Relaxed structures: amorphous Ge50As12Te38

A learned potential made each cell by melting and quenching, and DFT then relaxed it at 0 K.

A cell of the glass, with its volume free (12 As, 50 Ge and 38 Te atoms), relaxed in r2SCAN+rVV10:
100
Lattice="14.3036 0 0 0 14.3036 0 0 0 14.3036" pbc="T T T"
Ge 11.653 2.728 0
Ge 8.766 11.792 0.198
Ge 5.999 1.19 0.293
Te 12.302 0.256 0.426
Te 1.961 0.32 0.458
Ge 8.523 1.249 0.457
Te 3.24 4.347 0.539
As 9.459 3.567 0.697
Te 13.549 4.307 0.905
Te 4.426 8.344 0.991
Te 4.737 13.295 1.116
Te 0.235 8.245 1.384
Ge 9.989 13.721 1.354
Te 10.379 10.033 1.552
Ge 5.186 3.107 1.704
Ge 2.226 10.064 2.039
Te 8.362 7.858 2.097
Ge 6.6 5.056 2.433
Te 7.085 11.918 2.385
Ge 6.207 9.401 2.48
Ge 1.678 1.455 2.824
Ge 2.448 6.671 2.782
Te 14.173 12.114 2.79
Ge 10.335 3.943 3.055
Ge 14.191 3.196 3.164
As 11.22 6.305 3.32
Ge 3.905 2.213 3.621
Ge 13.82 8.479 3.922
Te 10.041 13.571 3.971
Ge 10.187 10.927 4.108
Te 11.964 2.274 4.231
Te 7.973 3.442 4.225
Ge 0.755 5.223 4.276
Te 4.856 5.949 4.334
Ge 1.267 13.81 4.26
Ge 12.737 10.679 4.463
Ge 9.164 6.979 4.621
Te 2.047 8.807 4.614
Te 5.285 0.124 4.672
As 3.36 12.595 4.817
Te 5.631 9.417 5.013
As 12.987 6.425 5.083
Ge 3.86 3.822 5.501
Ge 7.792 10.929 5.721
Ge 7.663 5.443 6.029
Te 14.2 0.516 6.244
As 1.604 4.237 6.456
Te 9.469 8.856 6.603
Te 13.513 10.606 6.997
Ge 5.652 0.956 7.218
As 5.683 3.432 7.177
Te 10.039 4.754 7.196
Ge 3.119 12.152 7.263
Te 2.366 6.569 7.539
Ge 0.719 12.689 7.536
Ge 4.463 9.242 7.833
Te 8.03 0.217 8.033
Te 6.216 11.275 8.07
Ge 14.002 7.284 8.151
Ge 4.009 14.084 8.636
Te 13.332 4.689 8.664
As 5.832 7.301 8.726
Te 11.244 0.822 8.755
Ge 8.116 8.12 8.841
Ge 8.242 3.446 9.125
Te 2.542 1.84 9.306
Ge 4.416 3.614 9.297
Ge 13.742 1.267 9.429
Ge 8.999 5.863 9.519
As 2.919 10.329 9.478
Te 11 10.847 9.578
Ge 2.91 5.44 9.925
Ge 8.08 10.61 9.963
Te 0.487 13.187 10.116
Te 11.204 7.184 10.199
Ge 7.55 13.288 10.403
Ge 10.082 2.341 10.502
As 0.072 8.065 10.646
Ge 0.681 4.52 10.666
Ge 13.425 10.702 10.706
Ge 5.089 13.744 10.871
Ge 5.763 7.63 11.119
Ge 2.319 8.774 11.241
Te 6.107 3.395 11.277
Ge 4.094 11.474 11.34
As 14.195 2.368 11.658
Ge 11.908 3.228 11.938
As 3.595 6.761 11.924
Ge 12.12 5.662 12.127
Te 6.248 10.073 12.089
Te 9.159 0.416 12.208
Ge 10.274 10.932 12.171
As 0.16 6.234 12.339
Ge 9.849 8.339 12.287
Ge 4.75 1.41 12.441
Te 7.79 6.615 12.487
Te 2.163 10.755 13.041
Ge 2.482 2.427 13.097
Te 12.771 10.881 13.226
Te 11.107 6.925 14.135

A cell of the glass, with its volume free (12 As, 50 Ge and 38 Te atoms), relaxed in r2SCAN+rVV10:
100
Lattice="14.2272 0 0 0 14.2272 0 0 0 14.2272" pbc="T T T"
As 12.434 3.233 0.004
Ge 6.499 3.857 0.219
Ge 4.903 1.964 0.472
Ge 8.814 7.984 0.678
Ge 11.459 10.236 0.839
Ge 6.395 7.666 0.905
Ge 2.596 5.074 0.998
Ge 12.99 12.119 1.09
Ge 9.523 5.764 1.531
Ge 4.911 9.541 1.576
Te 10.288 1.122 1.716
Te 3.043 2.666 2.245
Te 0.982 11.271 2.199
Ge 2.067 13.862 2.217
As 9.469 9.799 2.283
As 12.892 3.657 2.431
As 7.625 4.409 2.359
Te 13.143 7.502 2.416
Te 6.455 0.464 2.522
Ge 0.49 5.353 2.467
Ge 12.144 13.805 2.689
Ge 4.006 5.961 2.896
Te 2.936 8.389 2.945
As 6.414 6.458 3.025
Ge 11.455 5.589 3.101
Te 6.306 10.684 3.524
Ge 4.498 13.075 3.533
Te 0.074 0.613 3.871
Ge 5.383 2.542 3.976
Ge 9.054 0.11 4.063
Te 10.182 8.572 4.552
Te 11.074 12.417 4.579
Ge 9.748 5.681 4.944
Ge 0.947 5.312 4.984
Te 9.878 2.527 5.087
Ge 4.272 9.423 5.247
Te 3.568 4.822 5.265
Te 4.018 0.727 5.603
Te 2.431 11.278 5.756
Ge 7.916 9.189 6.033
Ge 13.93 13.067 6.114
Te 0.851 7.648 6.183
Te 13.918 3.445 6.279
Te 6.964 6.568 6.499
Ge 4.274 7.136 6.724
Te 7.639 13.068 6.698
As 6.706 3.068 7.244
Te 11.168 6.042 7.224
Te 12.885 10.302 7.285
Ge 5.939 0.701 7.491
As 8.999 2.244 7.532
Te 12.101 0.382 7.615
Te 1.497 0.026 7.976
Te 5.329 9.733 8.159
Ge 3.322 12.21 8.183
Te 3.001 3.384 8.354
Ge 9.798 4.306 8.597
Ge 0.503 4.381 8.603
Te 9.276 8.747 8.557
Ge 11.682 12.195 8.661
Ge 4.438 5.545 8.822
Ge 0.504 6.947 8.767
Ge 9.221 12.492 8.81
Ge 6.871 7.477 9.095
Ge 12.447 8.451 9.217
Ge 6.297 3.968 9.549
Ge 13.793 0.501 9.767
Te 5.266 14.137 9.922
As 8.154 10.659 10.013
Te 1.845 10.979 10.128
As 8.234 5.292 10.231
Ge 3.732 9.269 10.182
Ge 0.868 2.713 10.538
Te 11.369 3.211 10.473
Te 2.752 6.777 10.506
Te 8.982 0.075 10.692
Ge 12.662 5.663 10.762
Ge 12.641 12.737 10.997
Ge 5.923 2.161 11.206
As 12.317 10.107 11.218
Ge 9.891 10.178 11.679
Ge 9.225 3.868 12.042
Te 5.458 9.659 12.05
Ge 2.759 0.088 12.065
Te 3.579 2.713 12.36
As 9.083 7.95 12.414
Ge 11.003 14.043 12.42
Ge 11.269 6.79 12.545
Te 0.023 4.606 12.735
As 7.74 2.182 12.98
Ge 14.109 12.563 13.106
Te 5.718 6.03 13.189
Ge 12.534 8.74 13.321
Te 0.873 8.298 13.427
Te 9.72 11.874 13.678
Ge 10.606 4.843 13.84
Ge 1.527 10.775 13.801
Ge 3.988 10.859 13.852
Te 4.695 13.368 13.865
Te 0.852 0.592 14.076

A cell of the glass, with its volume free (12 As, 50 Ge and 38 Te atoms), relaxed in r2SCAN+rVV10:
100
Lattice="14.3113 0 0 0 14.3113 0 0 0 14.3113" pbc="T T T"
Ge 8.064 10.716 0.039
Ge 0.795 6.28 0.191
Ge 5.484 6.407 0.213
Ge 0.521 10.463 0.201
Te 4.121 12.023 0.293
Te 12.157 4.694 0.465
Te 7.756 5.092 0.635
As 7.711 0.058 0.656
Te 13.111 8.305 0.731
As 5.635 1.398 0.809
Te 3.694 4.51 0.755
Ge 12.208 11.601 1.11
Te 11.518 14.219 1.227
Ge 13.992 1.172 1.288
Ge 10.077 7.781 1.392
Ge 5.99 10.644 1.393
As 9.995 10.427 1.595
Ge 5.615 8.276 1.979
Ge 6.779 3.166 2.151
As 4.602 0.264 2.737
Te 1.242 6.036 2.923
Te 1.259 10.69 2.926
Ge 13.049 4.592 3.057
Ge 14.273 8.302 3.131
Ge 8.879 14.056 3.23
Te 1.554 2.375 3.264
Te 9.026 2.469 3.301
Te 7.947 7.872 3.309
Ge 13.083 11.606 3.471
Ge 6.525 11.475 3.632
Ge 8.744 10.447 3.702
As 5.401 4.267 3.84
Te 11.171 6.533 3.878
Ge 4.049 2.217 4.104
Te 4.104 8.141 4.176
As 6.473 13.858 4.174
Ge 1.607 14.123 4.297
Te 13.253 14.012 4.408
Ge 12.946 7.925 5.214
Ge 5.22 10.238 5.316
Ge 12.396 10.303 5.446
Te 11.85 2.969 5.604
Ge 10.105 11.162 5.636
Ge 6.759 3.329 5.792
Te 9.839 13.695 5.867
Te 3.545 11.909 6.35
Ge 4.095 1.302 6.423
Te 1.231 5.139 6.643
Ge 5.706 13.623 6.676
Te 1.614 0.665 6.878
Te 8.347 5.41 6.881
Te 6.79 8.966 7.062
As 4.635 3.519 7.35
As 13.84 11.138 7.313
Ge 13.817 3.159 7.612
Ge 10.305 3.605 7.62
Ge 13.825 7.047 7.556
Te 1.394 9.235 7.569
Ge 8.941 10.291 7.575
Te 7.751 1.337 8.227
Te 4.089 7.197 8.396
Te 10.481 8.384 8.441
Te 12.179 0.18 8.519
Ge 2.858 4.819 8.818
Te 12.163 5.044 9.008
Ge 12.216 10.274 8.978
Ge 6.026 3.031 9.227
Ge 7.289 5.115 9.301
Te 8.647 12.045 9.506
Ge 11.189 12.375 9.811
Te 1.446 2.199 9.956
Ge 10.55 2.723 10.058
Ge 6.077 7.08 10.105
Ge 1.352 9.524 10.299
Te 1.601 12.12 10.391
Ge 7.41 9.225 10.494
Ge 13.633 0.807 10.615
As 8.849 0.893 10.592
Te 13.203 8.988 11.015
Te 4.99 10.331 10.981
Te 0.642 6.056 11.139
Te 4.389 0.098 11.167
Te 9.06 4.769 11.23
Ge 5.453 2.455 11.559
Ge 2.666 7.796 11.695
As 12.188 2.117 12.045
Ge 4.742 6.399 12.046
Ge 14.055 13.127 11.968
Ge 1.368 3.722 12.118
Ge 7.842 2.512 12.178
As 11.741 12.27 12.21
Ge 5.543 12.421 12.441
Ge 3.813 4.123 12.476
Ge 10.819 0.205 12.945
As 7.913 12.83 13.021
Te 8.299 8.47 13.066
Ge 13.803 2.93 13.773
Ge 9.238 1.879 14.14
Te 1.116 13.792 14.108
Te 2.549 8.463 14.26

A cell of the glass, with its volume free (12 As, 50 Ge and 38 Te atoms), relaxed in r2SCAN+rVV10:
100
Lattice="14.3358 0 0 0 14.3358 0 0 0 14.3358" pbc="T T T"
Ge 3.519 4.208 0.209
Te 13.896 13.96 0.579
Ge 5.339 6.057 0.688
Te 10.378 11.944 0.751
Ge 0.361 11.52 1.392
Ge 7.695 6.459 1.602
Ge 7.93 13.123 1.573
Ge 7.755 1.337 1.689
Ge 11.097 7.878 1.949
Te 3.907 7.939 2.023
Ge 13.547 8.311 2.019
Te 2.762 12.229 2.021
As 12.818 4.338 2.203
Ge 0.285 6.043 2.272
Te 5.229 0.863 2.58
Ge 7.284 8.474 3.177
Te 6.033 11.08 3.171
As 13.087 11.582 3.221
Ge 11.15 5.795 3.32
As 11.083 0.789 3.357
Ge 8.815 4.942 3.385
As 9.098 2.398 3.533
Te 3.68 3.944 3.496
Ge 2.458 6.258 3.518
Te 9.784 9.495 3.541
Ge 13.016 2.352 3.706
As 0.78 1.025 3.847
Ge 3.347 10.296 3.872
As 14.067 9.518 4.112
Ge 14.292 13.176 4.681
Ge 5.727 0.409 5.077
Te 6.314 7.431 5.416
Ge 7.732 1.775 5.48
Ge 6.237 12.318 5.512
Ge 11.967 9.392 5.625
Ge 8.206 5.698 5.67
Te 12.077 6.631 5.728
Ge 11.361 0.63 5.81
Te 2.185 7.435 5.819
Te 2.195 12.155 5.769
Ge 4.479 3.846 6.018
Te 12.466 3.025 6.208
Te 8.778 12.301 6.182
Ge 0.943 2.001 6.283
Ge 6.929 3.806 6.543
As 12.728 13.111 6.577
Te 3.836 1.384 6.705
Ge 9.188 0.439 6.864
Te 5.134 10.561 7.035
Ge 3.164 5.524 7.343
Ge 9.943 6.379 7.423
Ge 14.134 0.303 7.95
Ge 1.461 10.814 7.948
Te 8.947 8.787 7.993
Te 13.733 9.15 7.957
Te 1.072 4.454 8.42
Te 5.109 6.478 8.8
Ge 3.272 9.376 8.877
Ge 9.093 1.54 9.077
Te 7.075 3.181 9.074
Ge 0.902 12.818 9.217
Te 10.577 11.935 9.326
Te 11.266 3.098 9.366
As 11.095 6.386 9.935
Ge 12.822 1.064 9.96
Ge 12.499 10.245 10.029
Te 6.661 11.1 10.019
Te 3.288 13.612 10.025
Ge 9.098 7.762 10.398
Ge 4.079 11.083 10.531
Te 1.68 8.078 10.895
Ge 0.975 4.669 11.122
Ge 11.207 13.823 11.116
As 8.837 0.316 11.168
Ge 3.973 6.811 11.16
Te 14.119 11.843 11.396
Te 0.543 1.86 11.46
Ge 9.954 4.59 11.478
Te 7.419 5.942 11.52
As 12.218 8.215 11.467
Te 3.659 4.23 11.759
As 10.075 8.888 12.405
Ge 10.001 11.359 12.435
Ge 9.144 2.388 12.534
Ge 7.508 11.379 12.451
Ge 2.068 13.446 12.558
Ge 5.707 7.382 12.945
Te 3.641 11.229 13.125
Te 11.42 5.375 13.547
Te 6.604 13.498 13.635
Ge 11.61 13.802 13.648
Ge 2.252 8.71 13.685
Te 3.096 1.212 13.969
Te 7.126 3.083 14.064
Te 6.757 9.466 14.088
Ge 0.591 2.157 14.244
Te 1.222 5.689 14.195
Te 11.041 1.937 14.279
Ge 9.639 7.195 14.328
As 14.207 9.571 14.302

A cell of the glass, with its volume free (12 As, 50 Ge and 38 Te atoms), relaxed in r2SCAN+rVV10:
100
Lattice="14.1522 0 0 0 14.1522 0 0 0 14.1522" pbc="T T T"
Te 7.156 8.177 0.008
Te 5.508 3.301 0.165
Ge 8.578 10.351 0.203
Ge 11.083 9.712 0.389
Te 12.038 0.52 0.475
Ge 12.71 4.394 0.558
Te 1.882 4.909 0.696
Te 10.016 4.269 0.798
Ge 4.372 6.06 0.857
Ge 3.807 10.468 0.911
Ge 0.048 2.204 1.058
Te 1.404 11.446 1.141
Te 13.149 8.399 1.671
Ge 5.159 12.363 1.78
Te 2.384 0.815 1.988
Te 8.039 0.786 2.048
Ge 10.368 1.977 1.969
Ge 7.394 11.268 2.158
Te 3.417 8.178 2.425
Te 9.534 7.772 2.505
Te 11.502 11.515 2.816
Te 12.674 5.003 3.201
Ge 0.851 6.495 3.209
As 4.064 3.859 3.323
Ge 7.437 9.119 3.421
Ge 13.507 2.412 3.544
Te 7.949 4.768 3.529
Ge 4.404 13.981 3.668
Ge 8.986 12.326 3.789
Ge 7.267 2.307 4.092
Ge 11 9.267 4.149
Ge 5.369 7.914 4.182
As 11.172 2.123 4.287
Ge 5.623 5.409 4.486
As 2.278 4.848 4.721
As 4.899 2.037 4.801
Te 2.354 10.431 4.88
Te 0.301 13.628 5.124
Te 6.434 12.881 5.224
Ge 10.176 14.118 5.151
Ge 2.82 12.921 5.363
Ge 0.464 3.392 5.55
Te 8.78 10.138 5.54
Te 0.366 7.628 5.715
Ge 4.43 9.29 6.018
Ge 13.312 11.377 6.204
Ge 12.21 8.891 6.326
Te 8.563 1.739 6.363
Te 10.837 6.063 6.442
Ge 13.402 5.385 6.717
As 5.592 4.445 6.777
Ge 3.296 5.372 6.953
Te 11.102 12.7 7.11
Ge 6.11 0.537 7.294
Ge 5.827 11.05 7.265
Te 1.687 1.912 7.383
As 6.954 6.336 7.561
As 3.256 7.741 7.562
Te 3.756 12.786 7.859
Te 12.11 2.625 8.129
Ge 1.981 4.158 8.723
Te 13.965 11.334 8.816
Ge 13.434 14.15 8.89
Ge 10.334 6.541 9.02
Ge 5.207 7.312 8.966
Ge 13.675 4.654 9.11
Te 10.232 9.206 9.155
Ge 2.236 10.088 9.151
Te 7.397 13.161 9.163
Ge 8.263 5.196 9.312
Ge 9.82 3.114 9.415
Te 5.89 9.624 9.901
Ge 8.984 0.847 10.035
Te 1.181 7.622 10.053
Te 4.968 2.004 10.197
As 12.018 5.678 10.592
Te 11.312 13.865 10.745
Ge 3.333 3.934 10.814
Te 1.046 0.461 10.936
Ge 12.294 8.356 10.894
As 4.788 6.004 11.057
Ge 8.282 8.898 11.171
Ge 14.137 2.824 11.368
As 7.158 5.388 11.576
Te 2.516 11.28 11.569
As 10.049 3.407 11.902
Ge 6.606 2.981 11.955
Te 8.469 11.461 12.052
Ge 11.969 1.859 12.207
As 8.476 1.491 12.374
Te 12.501 11.016 12.564
Ge 1.207 7.648 12.669
Ge 4.764 9.842 12.696
Ge 2.014 3.113 12.853
Te 10.624 7.408 12.961
Ge 3.793 7.483 12.955
Ge 0.752 10.112 13.148
Te 5.24 13.421 13.499
Ge 13.15 6.722 13.774
Ge 3.664 1.393 13.947

A cell of the glass, with its volume free (12 As, 50 Ge and 38 Te atoms), relaxed in r2SCAN+rVV10:
100
Lattice="14.1482 0 0 0 14.1482 0 0 0 14.1482" pbc="T T T"
As 10.009 6.101 0.671
Te 6.483 1.671 0.84
As 1.51 2.497 1.127
Ge 2.499 4.819 1.075
As 8.445 7.979 1.148
Te 2.791 11.154 1.109
Ge 2.19 14.049 1.247
Ge 6.838 4.213 1.315
Ge 14.118 9.85 1.444
Te 6.618 11.728 1.556
Ge 9.671 10.118 1.718
Te 10.052 14.084 2.047
Ge 4.73 5.022 2.39
Ge 4.669 9.857 2.541
Ge 13.914 2.632 2.849
Te 8.97 4.009 2.92
Te 11.841 8.904 2.865
As 3.751 0.735 3.017
Te 13.024 5.098 2.991
Te 13.926 12.761 2.976
Ge 8.004 1.505 3.095
Ge 1.475 5.764 3.208
Ge 5.18 7.412 3.212
Ge 12.307 0.711 3.323
Te 1.576 8.464 3.266
Ge 7.644 7.607 3.505
Ge 5.24 13.039 3.48
Ge 12.047 11.266 4.243
Ge 9.861 12.776 4.527
Te 5.032 3.54 4.619
Te 8.488 9.871 4.601
As 4.36 11.098 4.761
Ge 2.16 14.125 4.831
Te 0.937 2.331 5.19
Te 7.094 13.784 5.241
As 8.339 5.934 5.272
Ge 13.696 8.064 5.281
Ge 1.703 11.502 5.459
Ge 2.503 5.031 5.572
Te 4.41 7.372 5.733
Te 11.355 0.552 5.81
Ge 6.568 11.212 5.842
Ge 11.442 3.944 6.072
Ge 6.121 5.388 6.206
Te 11.4 6.766 6.496
Te 13.274 10.481 6.463
Te 3.824 0.242 6.993
Te 1.109 7.038 7.232
Te 8.757 7.496 7.43
Te 9.724 11.657 7.743
Ge 2.365 12.346 7.839
Te 13.422 3.502 8.001
Ge 9.364 0.913 8.144
Te 9.484 3.726 8.079
Ge 7.173 11.234 8.259
Te 3.253 4.12 8.357
As 0.306 13.665 8.355
Ge 5.934 4.339 8.541
Ge 13.103 6.229 8.662
Te 6.738 1.325 9.027
Te 6.463 8.887 9.191
Ge 3.514 1.672 9.308
Te 0.859 9.779 9.657
Ge 6.029 12.936 9.688
Ge 11.49 3.389 9.78
As 11.853 8.555 9.889
Ge 11.078 10.94 9.87
As 3.69 11.822 9.92
Ge 13.47 11.953 9.932
As 1.181 1.046 10.049
Te 11.318 0.768 10.2
As 9.84 7.108 10.373
Te 3.247 7.22 10.493
Ge 5.531 5.831 10.622
Te 0.528 4.9 11.308
Ge 8.154 8.666 11.259
Ge 2.309 13.414 11.276
Ge 9.266 10.888 11.597
Ge 4.135 9.531 11.784
Ge 6.491 1.874 11.921
Te 8.737 3.386 11.899
Ge 12.13 4.745 11.86
Te 7.575 12.932 11.944
Ge 0.386 12.164 12.147
Te 4.692 3.919 12.3
Ge 1.601 9.951 12.288
Ge 12.378 8.614 12.354
Ge 6.76 6.997 12.477
Ge 10.86 6.75 12.606
Ge 10.728 0.651 12.919
Ge 0.325 2.195 12.991
Ge 2.126 6.379 13.015
Te 3.877 0.248 13.178
As 0.347 8.254 13.55
Te 11.108 10.724 13.504
Ge 4.957 11.796 13.475
Ge 8.058 5.217 13.601
Te 13.307 13.873 13.733
Te 11.96 2.982 13.815
Te 4.883 7.986 13.992
